Relaxed structures from a DFT study of the reaction BH3(g) → BH2* + H* (dissociative adsorption; BH2 goes to the Sb atom and H to the Si atom) at the two atoms of one dimer (bare Si and bare Sb) on clean Si(001)-2×1

They can include metastable forms and reference structures, such as a clean host or a free molecule. Learned potentials proposed many of the starting structures, and made any amorphous part.

A slab (H32SbSi111, net moment 1 μB), relaxed in r2SCAN+rVV10 with the first 64 atoms held:
144
Lattice="15.3748 0 0 0 15.3748 0 0 0 22.5" pbc="T T F"
H 1.922 0.789 6
H 5.766 0.789 6
H 9.609 0.789 6
H 13.453 0.789 6
H 1.922 3.055 6
H 5.766 3.055 6
H 9.609 3.055 6
H 13.453 3.055 6
H 1.922 4.633 6
H 5.766 4.633 6
H 9.609 4.633 6
H 13.453 4.633 6
H 1.922 6.899 6
H 5.766 6.899 6
H 9.609 6.899 6
H 13.453 6.899 6
H 1.922 8.476 6
H 5.766 8.476 6
H 9.609 8.476 6
H 13.453 8.476 6
H 1.922 10.742 6
H 5.766 10.742 6
H 9.609 10.742 6
H 13.453 10.742 6
H 1.922 12.32 6
H 5.766 12.32 6
H 9.609 12.32 6
H 13.453 12.32 6
H 1.922 14.586 6
H 5.766 14.586 6
H 9.609 14.586 6
H 13.453 14.586 6
Si 1.922 1.922 6.968
Si 5.766 1.922 6.968
Si 9.609 1.922 6.968
Si 13.453 1.922 6.968
Si 1.922 5.766 6.968
Si 5.766 5.766 6.968
Si 9.609 5.766 6.968
Si 13.453 5.766 6.968
Si 1.922 9.609 6.968
Si 5.766 9.609 6.968
Si 9.609 9.609 6.968
Si 13.453 9.609 6.968
Si 1.922 13.453 6.968
Si 5.766 13.453 6.968
Si 9.609 13.453 6.968
Si 13.453 13.453 6.968
Si 0 1.922 8.327
Si 3.844 1.922 8.327
Si 7.687 1.922 8.327
Si 11.531 1.922 8.327
Si 0 5.766 8.327
Si 3.844 5.766 8.327
Si 7.687 5.766 8.327
Si 11.531 5.766 8.327
Si 0 9.609 8.327
Si 3.844 9.609 8.327
Si 7.687 9.609 8.327
Si 11.531 9.609 8.327
Si 0 13.453 8.327
Si 3.844 13.453 8.327
Si 7.687 13.453 8.327
Si 11.531 13.453 8.327
Si 3.861 0 9.687
Si 7.622 0 9.68
Si 11.547 0 9.684
Si 15.313 0 9.679
Si 3.904 3.842 9.679
Si 7.674 3.843 9.687
Si 11.588 3.845 9.688
Si 15.356 3.843 9.684
Si 3.859 7.687 9.685
Si 7.631 7.687 9.681
Si 11.554 7.687 9.683
Si 15.31 7.687 9.683
Si 3.904 11.533 9.679
Si 7.675 11.532 9.687
Si 11.587 11.53 9.688
Si 15.356 11.532 9.684
Si 1.891 0 10.94
Si 9.576 0 10.935
Si 1.951 3.843 10.938
Si 1.89 7.687 10.941
Si 9.586 7.688 10.939
Si 1.951 11.532 10.938
Si 9.635 3.852 10.96
Si 9.635 11.523 10.96
Si 5.739 0 11.144
Si 13.429 0 11.135
Si 5.792 3.834 11.133
Si 13.48 3.845 11.141
Si 5.743 7.687 11.135
Si 13.428 7.687 11.147
Si 5.792 11.54 11.133
Si 13.48 11.53 11.141
Si 1.924 1.922 12.266
Si 9.608 1.916 12.269
Si 1.921 5.764 12.266
Si 9.643 5.783 12.277
Si 1.921 9.611 12.266
Si 9.643 9.592 12.277
Si 1.924 13.452 12.267
Si 9.608 13.46 12.269
Si 13.459 1.918 12.544
Si 5.75 5.758 12.531
Si 5.749 9.616 12.532
Si 13.459 13.457 12.544
Si 5.77 1.921 12.555
Si 13.45 5.761 12.554
Si 13.45 9.614 12.555
Si 5.77 13.454 12.554
Si 0.109 1.813 13.802
Si 7.798 1.798 13.813
Si 3.738 2.029 13.802
Si 11.432 2.008 13.794
Si 3.735 5.654 13.803
Si 11.418 5.681 13.791
Si 7.786 5.79 13.764
Si 0.105 5.87 13.8
Si 0.106 9.504 13.801
Si 7.785 9.582 13.765
Si 3.734 9.722 13.803
Si 11.417 9.694 13.791
Si 3.739 13.346 13.803
Si 11.432 13.369 13.794
Si 0.108 13.559 13.803
Si 7.798 13.575 13.812
Si 2.853 0 14.536
Si 10.535 0.001 14.54
Si 0.992 3.843 14.537
Si 8.729 3.803 14.535
Si 2.857 7.688 14.534
Si 0.993 11.531 14.537
Si 8.727 11.57 14.534
Si 8.445 7.686 14.972
Si 10.945 3.838 15.217
Si 10.943 11.538 15.214
Si 0.63 -0.001 15.262
Si 8.312 -0.001 15.285
Si 3.217 3.841 15.265
Si 0.633 7.686 15.254
Si 3.218 11.534 15.266
Sb 11.045 7.688 15.426

A slab (BH35SbSi111, net moment 1 μB), relaxed in r2SCAN+rVV10 with the first 64 atoms held:
148
Lattice="15.3748 0 0 0 15.3748 0 0 0 25" pbc="T T F"
H 1.922 0.789 6
H 5.766 0.789 6
H 9.609 0.789 6
H 13.453 0.789 6
H 1.922 3.055 6
H 5.766 3.055 6
H 9.609 3.055 6
H 13.453 3.055 6
H 1.922 4.633 6
H 5.766 4.633 6
H 9.609 4.633 6
H 13.453 4.633 6
H 1.922 6.899 6
H 5.766 6.899 6
H 9.609 6.899 6
H 13.453 6.899 6
H 1.922 8.476 6
H 5.766 8.476 6
H 9.609 8.476 6
H 13.453 8.476 6
H 1.922 10.742 6
H 5.766 10.742 6
H 9.609 10.742 6
H 13.453 10.742 6
H 1.922 12.32 6
H 5.766 12.32 6
H 9.609 12.32 6
H 13.453 12.32 6
H 1.922 14.586 6
H 5.766 14.586 6
H 9.609 14.586 6
H 13.453 14.586 6
Si 1.922 1.922 6.968
Si 5.766 1.922 6.968
Si 9.609 1.922 6.968
Si 13.453 1.922 6.968
Si 1.922 5.766 6.968
Si 5.766 5.766 6.968
Si 9.609 5.766 6.968
Si 13.453 5.766 6.968
Si 1.922 9.609 6.968
Si 5.766 9.609 6.968
Si 9.609 9.609 6.968
Si 13.453 9.609 6.968
Si 1.922 13.453 6.968
Si 5.766 13.453 6.968
Si 9.609 13.453 6.968
Si 13.453 13.453 6.968
Si 0 1.922 8.327
Si 3.844 1.922 8.327
Si 7.687 1.922 8.327
Si 11.531 1.922 8.327
Si 0 5.766 8.327
Si 3.844 5.766 8.327
Si 7.687 5.766 8.327
Si 11.531 5.766 8.327
Si 0 9.609 8.327
Si 3.844 9.609 8.327
Si 7.687 9.609 8.327
Si 11.531 9.609 8.327
Si 0 13.453 8.327
Si 3.844 13.453 8.327
Si 7.687 13.453 8.327
Si 11.531 13.453 8.327
Si 11.595 -0.001 9.68
Si 15.357 0 9.685
Si 3.865 3.843 9.687
Si 7.643 3.845 9.693
Si 11.548 3.844 9.688
Si 15.314 3.842 9.682
Si 3.903 7.689 9.68
Si 7.656 7.689 9.675
Si 11.586 7.688 9.681
Si 15.356 7.688 9.685
Si 3.865 11.532 9.687
Si 7.635 11.531 9.691
Si 11.544 11.532 9.689
Si 15.316 11.534 9.678
Si 3.904 15.373 9.679
Si 7.667 15.371 9.678
Si 1.952 0 10.941
Si 1.894 3.843 10.94
Si 1.95 7.687 10.941
Si 9.619 7.688 10.923
Si 1.893 11.532 10.939
Si 9.634 15.366 10.926
Si 9.596 3.852 10.973
Si 9.586 11.521 10.969
Si 13.481 0.003 11.142
Si 5.748 3.843 11.141
Si 13.427 3.837 11.14
Si 5.785 7.693 11.138
Si 13.475 7.688 11.137
Si 5.743 11.531 11.146
Si 13.429 11.542 11.131
Si 5.791 15.368 11.133
Si 1.922 1.922 12.268
Si 9.633 1.898 12.254
Si 1.922 5.765 12.266
Si 9.6 5.801 12.268
Si 1.923 9.61 12.267
Si 9.578 9.58 12.271
Si 1.924 13.453 12.266
Si 9.618 13.459 12.279
Si 5.759 1.911 12.538
Si 5.761 5.769 12.541
Si 13.462 5.765 12.543
Si 13.47 9.62 12.53
Si 13.445 1.917 12.559
Si 5.77 9.612 12.555
Si 5.768 13.456 12.554
Si 13.454 13.457 12.551
Si 11.425 9.597 13.739
Si 3.738 1.814 13.803
Si 11.403 1.788 13.795
Si 7.798 1.934 13.769
Si 0.104 2.028 13.803
Si 0.109 5.656 13.803
Si 7.798 5.77 13.771
Si 11.413 5.811 13.755
Si 3.738 5.875 13.8
Si 3.739 9.504 13.801
Si 0.109 9.721 13.803
Si 7.802 9.678 13.803
Si 0.109 13.348 13.801
Si 7.796 13.35 13.815
Si 3.738 13.561 13.804
Si 11.437 13.595 13.821
Si 0.993 0.001 14.537
Si 2.858 3.845 14.537
Si 0.988 7.688 14.535
Si 2.851 11.532 14.536
Si 10.513 11.59 14.518
Si 8.734 15.338 14.572
Si 10.712 3.811 14.734
Si 8.366 3.847 14.99
Si 8.322 7.711 14.965
Si 8.306 11.519 15.228
Si 3.217 0 15.264
Si 10.952 0.008 15.31
Si 0.633 3.841 15.26
Si 3.213 7.69 15.258
Si 0.627 11.534 15.264
Sb 10.925 7.712 15.479
H 10.897 3.844 16.332
B 9.518 3.865 16.666
H 9.519 4.927 17.222
H 9.515 2.848 17.296

A slab (H32SbSi111, net moment 1 μB), relaxed in r2SCAN+rVV10 with the first 64 atoms held:
144
Lattice="15.3748 0 0 0 15.3748 0 0 0 25" pbc="T T F"
H 1.922 0.789 6
H 5.766 0.789 6
H 9.609 0.789 6
H 13.453 0.789 6
H 1.922 3.055 6
H 5.766 3.055 6
H 9.609 3.055 6
H 13.453 3.055 6
H 1.922 4.633 6
H 5.766 4.633 6
H 9.609 4.633 6
H 13.453 4.633 6
H 1.922 6.899 6
H 5.766 6.899 6
H 9.609 6.899 6
H 13.453 6.899 6
H 1.922 8.476 6
H 5.766 8.476 6
H 9.609 8.476 6
H 13.453 8.476 6
H 1.922 10.742 6
H 5.766 10.742 6
H 9.609 10.742 6
H 13.453 10.742 6
H 1.922 12.32 6
H 5.766 12.32 6
H 9.609 12.32 6
H 13.453 12.32 6
H 1.922 14.586 6
H 5.766 14.586 6
H 9.609 14.586 6
H 13.453 14.586 6
Si 1.922 1.922 6.968
Si 5.766 1.922 6.968
Si 9.609 1.922 6.968
Si 13.453 1.922 6.968
Si 1.922 5.766 6.968
Si 5.766 5.766 6.968
Si 9.609 5.766 6.968
Si 13.453 5.766 6.968
Si 1.922 9.609 6.968
Si 5.766 9.609 6.968
Si 9.609 9.609 6.968
Si 13.453 9.609 6.968
Si 1.922 13.453 6.968
Si 5.766 13.453 6.968
Si 9.609 13.453 6.968
Si 13.453 13.453 6.968
Si 0 1.922 8.327
Si 3.844 1.922 8.327
Si 7.687 1.922 8.327
Si 11.531 1.922 8.327
Si 0 5.766 8.327
Si 3.844 5.766 8.327
Si 7.687 5.766 8.327
Si 11.531 5.766 8.327
Si 0 9.609 8.327
Si 3.844 9.609 8.327
Si 7.687 9.609 8.327
Si 11.531 9.609 8.327
Si 0 13.453 8.327
Si 3.844 13.453 8.327
Si 7.687 13.453 8.327
Si 11.531 13.453 8.327
Si 3.909 0 9.681
Si 7.674 0 9.684
Si 11.598 0 9.68
Si 15.36 0 9.686
Si 3.862 3.843 9.684
Si 7.633 3.844 9.689
Si 11.545 3.843 9.687
Si 15.314 3.841 9.679
Si 3.904 7.687 9.682
Si 7.657 7.687 9.678
Si 11.586 7.687 9.682
Si 15.357 7.687 9.684
Si 3.862 11.532 9.684
Si 7.633 11.531 9.689
Si 11.545 11.532 9.687
Si 15.314 11.533 9.679
Si 1.956 0 10.941
Si 9.645 0 10.937
Si 1.892 3.843 10.939
Si 1.95 7.687 10.942
Si 9.622 7.687 10.929
Si 1.892 11.531 10.939
Si 9.586 3.848 10.964
Si 9.586 11.526 10.963
Si 5.795 0 11.139
Si 13.483 0 11.142
Si 5.739 3.843 11.141
Si 13.427 3.834 11.133
Si 5.787 7.688 11.144
Si 13.476 7.688 11.136
Si 5.739 11.532 11.141
Si 13.427 11.541 11.133
Si 1.923 1.922 12.267
Si 9.614 1.914 12.276
Si 1.919 5.764 12.267
Si 9.576 5.788 12.268
Si 1.918 9.61 12.268
Si 9.576 9.586 12.268
Si 1.923 13.452 12.267
Si 9.614 13.46 12.275
Si 5.764 1.919 12.547
Si 5.763 5.762 12.55
Si 13.468 5.757 12.533
Si 5.763 9.613 12.549
Si 13.468 9.618 12.532
Si 5.764 13.456 12.548
Si 13.452 1.919 12.554
Si 13.452 13.456 12.555
Si 11.421 5.779 13.74
Si 11.421 9.597 13.74
Si 3.738 1.817 13.803
Si 11.429 1.784 13.817
Si 0.108 2.027 13.803
Si 7.79 2.013 13.803
Si 0.106 5.653 13.806
Si 7.794 5.691 13.792
Si 3.735 5.873 13.8
Si 3.735 9.504 13.8
Si 0.106 9.72 13.806
Si 7.794 9.684 13.792
Si 0.108 13.346 13.803
Si 7.79 13.36 13.802
Si 3.738 13.56 13.803
Si 11.429 13.592 13.817
Si 0.997 -0.001 14.536
Si 2.852 3.845 14.538
Si 10.508 3.788 14.517
Si 0.983 7.687 14.537
Si 2.851 11.532 14.537
Si 10.507 11.588 14.518
Si 8.684 -0.001 14.551
Si 8.31 7.687 14.899
Si 8.299 3.848 15.219
Si 8.298 11.527 15.221
Si 3.219 0.001 15.262
Si 10.908 0.001 15.299
Si 0.627 3.839 15.266
Si 3.208 7.688 15.256
Si 0.627 11.534 15.266
Sb 10.901 7.688 15.453

A slab (BH35SbSi111, net moment 1 μB), relaxed in r2SCAN+rVV10 with the first 64 atoms held:
148
Lattice="15.3748 0 0 0 15.3748 0 0 0 25" pbc="T T F"
H 1.922 0.789 6
H 5.766 0.789 6
H 9.609 0.789 6
H 13.453 0.789 6
H 1.922 3.055 6
H 5.766 3.055 6
H 9.609 3.055 6
H 13.453 3.055 6
H 1.922 4.633 6
H 5.766 4.633 6
H 9.609 4.633 6
H 13.453 4.633 6
H 1.922 6.899 6
H 5.766 6.899 6
H 9.609 6.899 6
H 13.453 6.899 6
H 1.922 8.476 6
H 5.766 8.476 6
H 9.609 8.476 6
H 13.453 8.476 6
H 1.922 10.742 6
H 5.766 10.742 6
H 9.609 10.742 6
H 13.453 10.742 6
H 1.922 12.32 6
H 5.766 12.32 6
H 9.609 12.32 6
H 13.453 12.32 6
H 1.922 14.586 6
H 5.766 14.586 6
H 9.609 14.586 6
H 13.453 14.586 6
Si 1.922 1.922 6.968
Si 5.766 1.922 6.968
Si 9.609 1.922 6.968
Si 13.453 1.922 6.968
Si 1.922 5.766 6.968
Si 5.766 5.766 6.968
Si 9.609 5.766 6.968
Si 13.453 5.766 6.968
Si 1.922 9.609 6.968
Si 5.766 9.609 6.968
Si 9.609 9.609 6.968
Si 13.453 9.609 6.968
Si 1.922 13.453 6.968
Si 5.766 13.453 6.968
Si 9.609 13.453 6.968
Si 13.453 13.453 6.968
Si 0 1.922 8.327
Si 3.844 1.922 8.327
Si 7.687 1.922 8.327
Si 11.531 1.922 8.327
Si 0 5.766 8.327
Si 3.844 5.766 8.327
Si 7.687 5.766 8.327
Si 11.531 5.766 8.327
Si 0 9.609 8.327
Si 3.844 9.609 8.327
Si 7.687 9.609 8.327
Si 11.531 9.609 8.327
Si 0 13.453 8.327
Si 3.844 13.453 8.327
Si 7.687 13.453 8.327
Si 11.531 13.453 8.327
Si 3.89 0 9.675
Si 7.644 0 9.673
Si 11.567 0 9.693
Si 15.341 0 9.692
Si 3.874 3.84 9.686
Si 7.658 3.846 9.698
Si 11.561 3.848 9.683
Si 15.335 3.84 9.666
Si 3.887 7.687 9.671
Si 7.651 7.687 9.68
Si 11.566 7.687 9.697
Si 15.338 7.687 9.692
Si 3.874 11.535 9.686
Si 7.658 11.529 9.698
Si 11.561 11.527 9.683
Si 15.335 11.535 9.666
Si 1.941 -0.001 10.94
Si 9.591 0 10.94
Si 1.904 3.841 10.939
Si 1.938 7.687 10.938
Si 1.904 11.532 10.939
Si 9.619 3.871 10.98
Si 9.598 7.687 10.961
Si 9.619 11.504 10.98
Si 5.768 0 11.128
Si 5.757 3.83 11.137
Si 13.459 3.829 11.107
Si 5.766 7.687 11.119
Si 5.757 11.545 11.137
Si 13.46 11.545 11.107
Si 13.457 0 11.153
Si 13.454 7.687 11.158
Si 1.923 1.921 12.267
Si 9.608 1.922 12.27
Si 1.922 5.764 12.263
Si 9.623 5.799 12.329
Si 1.922 9.609 12.263
Si 9.624 9.576 12.329
Si 1.923 13.453 12.267
Si 9.608 13.453 12.271
Si 13.458 1.931 12.544
Si 13.474 5.727 12.524
Si 5.742 5.759 12.516
Si 5.742 9.616 12.515
Si 13.474 9.647 12.524
Si 13.458 13.443 12.545
Si 5.768 1.909 12.55
Si 5.768 13.466 12.55
Si 3.74 1.81 13.801
Si 7.795 1.805 13.808
Si 0.107 2.033 13.801
Si 11.431 2.019 13.795
Si 0.11 5.647 13.797
Si 11.462 5.588 13.775
Si 7.733 5.818 13.799
Si 3.736 5.876 13.795
Si 3.736 9.501 13.794
Si 7.733 9.556 13.799
Si 0.11 9.725 13.797
Si 11.462 9.788 13.775
Si 0.107 13.339 13.802
Si 11.431 13.357 13.795
Si 3.74 13.567 13.802
Si 7.794 13.569 13.808
Si 0.981 -0.001 14.533
Si 10.55 0 14.528
Si 2.862 3.843 14.532
Si 8.692 3.825 14.537
Si 0.98 7.687 14.527
Si 2.862 11.534 14.532
Si 8.69 11.549 14.537
Si 8.006 7.687 15.167
Si 3.204 0.002 15.26
Si 8.33 -0.001 15.268
Si 0.639 3.842 15.263
Si 10.914 3.814 15.256
Si 3.21 7.689 15.254
Sb 11.335 7.688 15.265
Si 0.638 11.53 15.263
Si 10.915 11.561 15.256
H 12.797 7.687 16.157
B 9.451 7.687 16.548
H 9.496 6.659 17.169
H 9.494 8.716 17.168

A slab (BH35SbSi111, net moment 1 μB), relaxed in r2SCAN+rVV10 with the first 64 atoms held:
148
Lattice="15.3748 0 0 0 15.3748 0 0 0 25" pbc="T T F"
H 1.922 0.789 6
H 5.766 0.789 6
H 9.609 0.789 6
H 13.453 0.789 6
H 1.922 3.055 6
H 5.766 3.055 6
H 9.609 3.055 6
H 13.453 3.055 6
H 1.922 4.633 6
H 5.766 4.633 6
H 9.609 4.633 6
H 13.453 4.633 6
H 1.922 6.899 6
H 5.766 6.899 6
H 9.609 6.899 6
H 13.453 6.899 6
H 1.922 8.476 6
H 5.766 8.476 6
H 9.609 8.476 6
H 13.453 8.476 6
H 1.922 10.742 6
H 5.766 10.742 6
H 9.609 10.742 6
H 13.453 10.742 6
H 1.922 12.32 6
H 5.766 12.32 6
H 9.609 12.32 6
H 13.453 12.32 6
H 1.922 14.586 6
H 5.766 14.586 6
H 9.609 14.586 6
H 13.453 14.586 6
Si 1.922 1.922 6.968
Si 5.766 1.922 6.968
Si 9.609 1.922 6.968
Si 13.453 1.922 6.968
Si 1.922 5.766 6.968
Si 5.766 5.766 6.968
Si 9.609 5.766 6.968
Si 13.453 5.766 6.968
Si 1.922 9.609 6.968
Si 5.766 9.609 6.968
Si 9.609 9.609 6.968
Si 13.453 9.609 6.968
Si 1.922 13.453 6.968
Si 5.766 13.453 6.968
Si 9.609 13.453 6.968
Si 13.453 13.453 6.968
Si 0 1.922 8.327
Si 3.844 1.922 8.327
Si 7.687 1.922 8.327
Si 11.531 1.922 8.327
Si 0 5.766 8.327
Si 3.844 5.766 8.327
Si 7.687 5.766 8.327
Si 11.531 5.766 8.327
Si 0 9.609 8.327
Si 3.844 9.609 8.327
Si 7.687 9.609 8.327
Si 11.531 9.609 8.327
Si 0 13.453 8.327
Si 3.844 13.453 8.327
Si 7.687 13.453 8.327
Si 11.531 13.453 8.327
Si 3.895 0.001 9.671
Si 15.357 0.002 9.68
Si 3.863 3.84 9.682
Si 7.66 3.849 9.705
Si 11.547 3.84 9.688
Si 15.32 3.838 9.673
Si 3.895 7.687 9.677
Si 7.665 7.691 9.693
Si 11.562 7.689 9.702
Si 15.349 7.686 9.681
Si 3.862 11.535 9.678
Si 7.65 11.527 9.697
Si 11.55 11.534 9.682
Si 15.326 11.537 9.667
Si 7.67 15.37 9.683
Si 11.589 15.373 9.682
Si 1.948 0.003 10.937
Si 9.634 0.003 10.95
Si 1.893 3.842 10.938
Si 1.942 7.685 10.936
Si 1.897 11.533 10.936
Si 9.614 3.873 11.001
Si 9.607 7.679 10.993
Si 9.608 11.503 10.979
Si 5.777 0.007 11.117
Si 13.482 0.01 11.133
Si 5.743 3.842 11.13
Si 13.438 3.827 11.118
Si 5.773 7.682 11.133
Si 13.471 7.679 11.132
Si 5.738 11.534 11.126
Si 13.444 11.551 11.106
Si 1.917 1.921 12.266
Si 9.641 1.918 12.282
Si 1.906 5.764 12.263
Si 1.908 9.61 12.257
Si 9.633 13.439 12.278
Si 1.919 13.455 12.259
Si 9.589 5.787 12.37
Si 9.58 9.603 12.354
Si 5.736 1.914 12.532
Si 13.457 5.735 12.518
Si 5.719 5.751 12.537
Si 5.704 9.62 12.525
Si 13.489 9.637 12.488
Si 5.721 13.467 12.52
Si 13.476 13.463 12.528
Si 13.449 1.919 12.551
H 9.514 7.694 13.747
Si 3.724 1.816 13.806
Si 11.424 1.821 13.81
Si 7.766 1.942 13.772
Si 0.1 2.029 13.801
Si 0.089 5.651 13.787
Si 7.705 5.754 13.81
Si 11.485 5.806 13.82
Si 3.709 5.879 13.799
Si 3.704 9.495 13.798
Si 11.528 9.538 13.785
Si 7.687 9.615 13.799
Si 0.1 9.72 13.784
Si 0.112 13.35 13.798
Si 7.749 13.458 13.756
Si 3.719 13.567 13.807
Si 11.471 13.611 13.804
Si 0.99 0.006 14.538
Si 8.761 0.009 14.549
Si 2.838 3.848 14.535
Si 0.955 7.682 14.529
Si 2.837 11.53 14.529
Si 10.704 11.562 14.51
Si 10.798 3.821 14.835
Si 8.481 3.843 14.892
Si 8.508 7.689 14.871
Si 8.409 11.542 14.889
Si 3.213 0.005 15.272
Si 10.977 0.015 15.299
Si 0.614 3.846 15.256
Si 3.183 7.687 15.266
Si 0.614 11.529 15.253
Sb 11.749 7.692 15.603
B 9.616 7.719 16.542
H 9.533 6.711 17.194
H 9.535 8.751 17.156

A slab (BH35SbSi111, net moment 1 μB), relaxed in r2SCAN+rVV10 with the first 64 atoms held:
148
Lattice="15.3748 0 0 0 15.3748 0 0 0 25" pbc="T T F"
H 1.922 0.789 6
H 5.766 0.789 6
H 9.609 0.789 6
H 13.453 0.789 6
H 1.922 3.055 6
H 5.766 3.055 6
H 9.609 3.055 6
H 13.453 3.055 6
H 1.922 4.633 6
H 5.766 4.633 6
H 9.609 4.633 6
H 13.453 4.633 6
H 1.922 6.899 6
H 5.766 6.899 6
H 9.609 6.899 6
H 13.453 6.899 6
H 1.922 8.476 6
H 5.766 8.476 6
H 9.609 8.476 6
H 13.453 8.476 6
H 1.922 10.742 6
H 5.766 10.742 6
H 9.609 10.742 6
H 13.453 10.742 6
H 1.922 12.32 6
H 5.766 12.32 6
H 9.609 12.32 6
H 13.453 12.32 6
H 1.922 14.586 6
H 5.766 14.586 6
H 9.609 14.586 6
H 13.453 14.586 6
Si 1.922 1.922 6.968
Si 5.766 1.922 6.968
Si 9.609 1.922 6.968
Si 13.453 1.922 6.968
Si 1.922 5.766 6.968
Si 5.766 5.766 6.968
Si 9.609 5.766 6.968
Si 13.453 5.766 6.968
Si 1.922 9.609 6.968
Si 5.766 9.609 6.968
Si 9.609 9.609 6.968
Si 13.453 9.609 6.968
Si 1.922 13.453 6.968
Si 5.766 13.453 6.968
Si 9.609 13.453 6.968
Si 13.453 13.453 6.968
Si 0 1.922 8.327
Si 3.844 1.922 8.327
Si 7.687 1.922 8.327
Si 11.531 1.922 8.327
Si 0 5.766 8.327
Si 3.844 5.766 8.327
Si 7.687 5.766 8.327
Si 11.531 5.766 8.327
Si 0 9.609 8.327
Si 3.844 9.609 8.327
Si 7.687 9.609 8.327
Si 11.531 9.609 8.327
Si 0 13.453 8.327
Si 3.844 13.453 8.327
Si 7.687 13.453 8.327
Si 11.531 13.453 8.327
Si 3.908 0 9.683
Si 7.672 0 9.686
Si 11.588 0 9.689
Si 15.359 0 9.688
Si 3.862 3.839 9.678
Si 7.646 3.848 9.697
Si 11.54 3.85 9.697
Si 15.327 3.837 9.669
Si 3.896 7.687 9.674
Si 7.654 7.687 9.673
Si 11.579 7.687 9.685
Si 15.358 7.687 9.678
Si 3.862 11.535 9.677
Si 7.646 11.527 9.697
Si 11.539 11.525 9.697
Si 15.327 11.537 9.669
Si 1.954 0 10.944
Si 1.899 3.837 10.938
Si 1.946 7.687 10.939
Si 9.611 7.687 10.937
Si 1.898 11.538 10.938
Si 9.634 -0.001 10.956
Si 9.589 3.866 11.005
Si 9.588 11.508 11.004
Si 5.794 -0.001 11.142
Si 13.481 -0.001 11.145
Si 5.737 3.825 11.126
Si 13.444 3.814 11.111
Si 5.779 7.687 11.124
Si 13.477 7.687 11.127
Si 5.737 11.549 11.125
Si 13.443 11.56 11.111
Si 1.924 1.921 12.271
Si 9.614 1.917 12.297
Si 1.928 5.762 12.256
Si 9.593 5.828 12.318
Si 9.593 9.547 12.317
Si 1.928 9.613 12.255
Si 1.923 13.454 12.271
Si 9.613 13.456 12.297
Si 5.746 5.75 12.505
Si 13.524 5.736 12.49
Si 5.746 9.625 12.505
Si 13.523 9.638 12.49
Si 5.768 1.915 12.553
Si 13.457 1.92 12.555
Si 5.767 13.458 12.554
Si 13.456 13.454 12.555
Si 11.501 5.668 13.7
Si 11.501 9.706 13.702
Si 3.741 1.811 13.804
Si 11.434 1.789 13.814
Si 0.11 2.028 13.803
Si 7.792 2.01 13.813
Si 0.131 5.645 13.801
Si 7.733 5.68 13.802
Si 3.739 5.862 13.781
Si 3.739 9.513 13.781
Si 0.131 9.728 13.801
Si 7.732 9.696 13.803
Si 0.109 13.345 13.803
Si 7.791 13.365 13.814
Si 3.739 13.564 13.803
Si 11.433 13.586 13.813
Si 0.985 -0.001 14.537
Si 2.858 3.837 14.534
Si 0.999 7.686 14.521
Si 2.857 11.538 14.533
Si 8.679 0 14.564
Si 10.532 3.764 14.594
Si 10.529 11.611 14.59
Si 8.103 7.688 14.895
Si 8.294 3.855 15.234
Si 3.227 7.688 15.229
Si 8.294 11.52 15.234
Si 3.208 0 15.26
Si 10.908 0 15.28
Si 0.635 3.836 15.271
Sb 11.292 7.686 15.281
Si 0.633 11.536 15.27
H 12.65 7.683 16.319
B 9.331 7.687 16.441
H 9.373 6.649 17.045
H 9.374 8.726 17.045
